Relaxed structures from a DFT study of one Sc atom on free-standing pristine monolayer 1T-PtS2

They can include metastable forms and reference structures, such as a clean host or a free molecule. Learned potentials proposed many of the starting structures, and made any amorphous part.

A slab (Pt16S32Sc, net moment 1 μB), relaxed in r2SCAN+rVV10:
49
Lattice="14.0943 0 0 -7.0471 12.206 0 0 0 16" pbc="T T F"
S -4.107 11.865 6.318
S 1.009 2.623 6.44
S 4.509 2.589 6.43
S 2.668 5.624 6.515
S -0.808 11.723 6.507
S 8.067 2.564 6.617
S -0.91 5.589 6.575
S 9.703 5.627 6.646
S 6.248 5.701 6.611
S -2.676 8.648 6.583
S 0.864 8.644 6.601
S 2.683 11.679 6.732
S 11.483 2.479 6.752
S 4.376 8.665 6.753
S 7.842 8.744 6.818
S 6.066 11.632 6.955
Pt 2.781 1.611 7.668
Pt 4.447 4.597 7.743
Pt 6.224 1.556 7.752
Pt 0.905 4.588 7.766
Pt -0.912 7.626 7.829
Pt -2.604 10.719 7.758
Pt -0.809 1.594 7.921
Pt -2.635 4.588 7.884
Pt 7.963 4.605 7.875
Pt 2.587 7.587 7.876
Pt -4.416 7.665 7.896
Pt 0.844 10.669 7.867
Pt -6.053 10.764 7.894
Pt 9.695 1.512 7.983
Pt 6.113 7.613 8.019
Pt 4.212 10.562 8.152
S 4.468 0.561 8.962
S 2.7 3.603 8.986
S 6.167 3.569 9.04
S 7.854 0.504 9.117
S 1.124 0.686 9.086
S -0.811 3.614 9.085
S 4.314 6.502 9.132
S -2.644 6.631 9.101
S 0.828 6.569 9.074
S -0.927 9.658 9.078
S -4.318 9.752 9.067
S 9.698 3.587 9.167
S 7.941 6.61 9.178
S 2.415 9.528 9.243
S 11.026 0.288 9.601
S 5.56 9.239 9.682
Sc 6.257 11.547 9.664

A slab (Pt16S32Sc, net moment 1 μB), relaxed in r2SCAN+rVV10:
49
Lattice="14.0943 0 0 -7.0471 12.206 0 0 0 16" pbc="T T F"
S -4.241 11.794 6.029
S 0.886 2.543 6.15
S 7.942 2.554 6.141
S 11.425 2.56 6.144
S 9.69 5.565 6.143
S 7.88 8.624 6.147
S -2.642 8.654 6.15
S 6.121 11.671 6.147
S 4.424 2.564 6.154
S -0.88 5.598 6.165
S 2.647 5.605 6.183
S 6.171 5.61 6.176
S 0.89 8.648 6.183
S 4.398 8.645 6.224
S -0.858 11.706 6.156
S 2.66 11.696 6.178
Pt -6.127 10.706 7.228
Pt 2.672 1.537 7.387
Pt 6.19 1.542 7.394
Pt 9.684 1.538 7.406
Pt 13.199 1.523 7.388
Pt -2.643 4.579 7.408
Pt 0.879 4.576 7.413
Pt 4.411 4.586 7.422
Pt 7.933 4.569 7.406
Pt -0.885 7.631 7.413
Pt 9.679 7.622 7.387
Pt -2.62 10.704 7.389
Pt 0.89 10.685 7.422
Pt 2.633 7.625 7.45
Pt 6.152 7.626 7.465
Pt 4.393 10.673 7.467
S 0.904 0.469 8.646
S -2.649 6.613 8.65
S -4.429 9.709 8.646
S 4.413 0.517 8.651
S 7.932 0.52 8.66
S 11.461 0.523 8.668
S -0.885 3.558 8.65
S 2.642 3.561 8.664
S 6.176 3.562 8.66
S 9.69 3.563 8.658
S 0.861 6.602 8.676
S 4.386 6.593 8.706
S 7.943 6.615 8.665
S -0.883 9.665 8.665
S 2.615 9.66 8.707
S 5.971 9.555 8.955
Sc 7.85 10.64 9.971

A slab (Pt16S32Sc, net moment 1 μB), relaxed in r2SCAN+rVV10:
49
Lattice="14.0943 0 0 -7.0471 12.206 0 0 0 16" pbc="T T F"
S 11.186 2.654 6.177
S 7.864 2.521 6.325
S 9.656 5.587 6.26
S 6.241 5.681 6.27
S -0.808 5.54 6.424
S -2.603 8.635 6.383
S 0.907 8.61 6.423
S 4.398 8.649 6.439
S 7.908 8.71 6.39
S -0.872 11.658 6.436
S 2.67 11.665 6.417
S 4.286 2.477 6.527
S 2.571 5.5 6.527
S -4.357 11.704 6.593
S 6.265 11.753 6.639
S 0.916 2.434 6.704
Pt 7.896 4.577 7.545
Pt 11.358 4.601 7.534
Pt 9.644 1.526 7.597
Pt 4.413 4.557 7.63
Pt 6.173 7.624 7.633
Pt 9.691 7.599 7.562
Pt 6.166 1.498 7.66
Pt 13.108 1.565 7.734
Pt -0.86 7.592 7.654
Pt 2.652 7.596 7.688
Pt -2.586 10.622 7.724
Pt 0.909 10.649 7.667
Pt 4.424 10.673 7.713
Pt 0.856 4.538 7.837
Pt -6.096 10.603 7.82
Pt 2.715 1.427 7.96
S 6.184 3.57 8.843
S 9.627 3.574 8.795
S -2.675 6.598 8.846
S 7.947 6.588 8.822
S 7.938 0.491 8.897
S 11.365 0.543 8.915
S 4.448 6.57 8.882
S -0.829 9.598 8.922
S 2.66 9.637 8.919
S 4.567 0.415 9.049
S -1.117 3.652 8.99
S 0.875 6.624 8.969
S -4.308 9.499 8.954
S 6.164 9.604 8.978
S 2.482 3.453 9.331
S -5.579 12.179 9.514
Sc 0.519 2.096 9.823

A slab (Pt16S32Sc, net moment 1 μB), relaxed in r2SCAN+rVV10:
49
Lattice="14.0943 0 0 -7.0471 12.206 0 0 0 16" pbc="T T F"
S 7.941 8.3 6.319
S 6.188 5.479 6.431
S 4.408 8.492 6.439
S 9.713 5.518 6.51
S 2.638 5.556 6.516
S 4.362 2.418 6.611
S 7.988 2.412 6.618
S -0.879 5.609 6.603
S -2.653 8.672 6.584
S 0.879 8.673 6.575
S -0.894 11.669 6.646
S 11.496 2.517 6.733
S 0.858 2.557 6.753
S -4.524 11.723 6.817
S 2.722 11.702 6.752
S 6.182 11.818 6.953
Pt 4.417 4.529 7.744
Pt 6.17 7.464 7.668
Pt 7.94 4.511 7.754
Pt 2.654 7.601 7.766
Pt 9.684 7.575 7.76
Pt -0.886 7.657 7.829
Pt 6.168 1.481 7.875
Pt -2.643 4.614 7.869
Pt 0.898 4.646 7.878
Pt 7.92 10.541 7.894
Pt 4.391 10.583 7.919
Pt -2.672 10.671 7.897
Pt 0.884 10.667 7.884
Pt 9.712 1.527 7.983
Pt 2.638 1.578 8.019
Pt -0.866 1.75 8.153
S 6.167 3.553 9.04
S 4.405 6.539 8.987
S 7.923 6.53 8.964
S 9.666 3.624 9.119
S 2.701 3.692 9.133
S -2.651 6.653 9.08
S 0.901 6.678 9.075
S 6.143 9.364 9.081
S -4.431 9.543 9.067
S 2.64 9.575 9.083
S -0.889 9.654 9.101
S 4.421 0.497 9.178
S 7.918 0.487 9.166
S -0.87 3.823 9.244
S 11.438 0.984 9.601
S 0.954 1.245 9.681
Sc 6.352 11.693 9.664

A slab (Pt16S32Sc, net moment 1 μB), relaxed in r2SCAN+rVV10:
49
Lattice="14.0943 0 0 -7.0471 12.206 0 0 0 16" pbc="T T F"
Pt -5.923 10.536 6.389
S 7.824 8.298 6.578
S -4.161 11.96 6.583
S 7.948 2.531 6.794
S 11.496 2.506 6.829
S 4.397 2.564 6.824
S -0.884 5.603 6.822
S 6.144 5.59 6.823
S 9.681 5.593 6.791
S 0.873 8.646 6.823
S -2.681 8.67 6.795
S -0.885 11.707 6.792
S 2.699 11.678 6.829
S 6.136 11.718 6.779
S 0.883 2.562 6.87
S 2.627 5.604 6.859
S 4.39 8.636 6.869
Pt 6.176 1.534 8.047
Pt 7.926 4.565 8.046
Pt 11.445 4.575 8.049
Pt 9.654 7.622 8.036
Pt -2.656 10.715 8.037
Pt 0.88 10.688 8.049
Pt -0.856 1.529 8.127
Pt 9.708 1.516 8.063
Pt 2.665 1.586 8.104
Pt 0.864 4.599 8.106
Pt 4.392 4.585 8.095
Pt -0.909 7.646 8.059
Pt 2.617 7.634 8.106
Pt 6.126 7.579 8.103
Pt 4.416 10.658 8.126
Sc 7.801 10.753 8.827
S 4.427 0.527 9.31
S 7.932 0.514 9.293
S -0.912 3.591 9.339
S 6.174 3.556 9.31
S 9.688 3.555 9.293
S -2.674 6.619 9.289
S 0.838 6.637 9.337
S 7.925 6.584 9.308
S -0.902 9.688 9.289
S 2.603 9.677 9.338
S 11.456 0.507 9.351
S 2.636 3.603 9.372
S 4.365 6.597 9.372
S -4.214 9.553 9.464
S 0.922 0.858 9.611
S 5.884 9.452 9.61

A slab (Pt16S32Sc, net moment 1 μB), relaxed in r2SCAN+rVV10:
49
Lattice="14.0943 0 0 -7.0471 12.206 0 0 0 16" pbc="T T F"
S 7.249 8.725 5.656
S 5.97 11.916 7.348
S -4.364 11.802 7.407
S 4.384 2.55 7.509
S 7.925 2.552 7.497
S 11.468 2.554 7.527
S -0.845 5.606 7.541
S 2.661 5.639 7.514
S 9.736 5.564 7.512
S 6.215 5.663 7.502
S -2.616 8.615 7.494
S 0.902 8.668 7.535
S 4.456 8.689 7.535
S -0.888 11.703 7.517
S 2.635 11.716 7.516
S 0.88 2.605 7.56
Pt 8.137 8.992 7.56
Pt 6.158 1.538 8.749
Pt 4.437 4.614 8.732
Pt 7.946 4.585 8.747
Pt -2.681 10.69 8.707
Pt 9.684 1.546 8.758
Pt -0.89 1.609 8.819
Pt 2.638 1.584 8.8
Pt -2.608 4.572 8.781
Pt 0.916 4.628 8.801
Pt -4.31 7.528 8.785
Pt -0.853 7.64 8.784
Pt 2.682 7.671 8.77
Pt 6.205 7.675 8.8
Pt 0.875 10.702 8.772
Pt 4.409 10.735 8.763
Sc -6.395 11.214 8.904
S -4.521 9.625 9.8
S 4.393 0.503 9.988
S 7.917 0.535 10.004
S 11.433 0.552 10.034
S 2.701 3.632 10.029
S 6.175 3.583 9.985
S 9.697 3.57 10.013
S 4.446 6.635 9.997
S 7.967 6.61 9.998
S 0.927 6.657 10.045
S -0.923 9.688 10
S 2.671 9.705 10.015
S -0.849 3.629 10.076
S -2.561 6.575 10.059
S 6.063 9.653 10.128
S 0.881 0.938 10.344

A slab (Pt16S32Sc, net moment 1 μB), relaxed in r2SCAN+rVV10:
49
Lattice="14.0943 0 0 -7.0471 12.206 0 0 0 16" pbc="T T F"
S -4.09 11.882 6.114
S 4.469 2.585 6.305
S -0.814 11.736 6.305
S 0.865 2.536 6.356
S 11.481 2.526 6.412
S 7.976 2.574 6.363
S -0.892 5.59 6.376
S 2.634 5.606 6.395
S 9.688 5.631 6.412
S 6.188 5.668 6.424
S -2.658 8.639 6.356
S 0.884 8.637 6.395
S 2.715 11.683 6.424
S 4.386 8.638 6.523
S 7.828 8.658 6.49
S 6.124 11.609 6.49
Pt 2.711 1.563 7.544
Pt -6.067 10.74 7.464
Pt -2.579 10.725 7.543
Pt 9.709 1.527 7.646
Pt 6.213 1.555 7.573
Pt -2.644 4.579 7.635
Pt 0.871 4.567 7.623
Pt 4.409 4.58 7.614
Pt 7.936 4.597 7.646
Pt -0.896 7.629 7.623
Pt 0.883 10.686 7.614
Pt 13.214 1.51 7.657
Pt 2.605 7.61 7.695
Pt 9.674 7.641 7.657
Pt 6.113 7.597 7.791
Pt 4.348 10.654 7.791
S 4.452 0.539 8.787
S 0.946 0.537 8.867
S 7.928 0.515 8.861
S -0.881 3.561 8.876
S 2.649 3.559 8.855
S 6.169 3.56 8.861
S 9.687 3.561 8.887
S -2.644 6.615 8.876
S 0.834 6.587 8.894
S -4.348 9.709 8.867
S -0.88 9.673 8.855
S 11.465 0.526 8.965
S 4.324 6.524 8.964
S 7.948 6.618 8.965
S 2.525 9.641 8.964
S 5.58 9.327 9.408
Sc 7.614 10.501 9.886
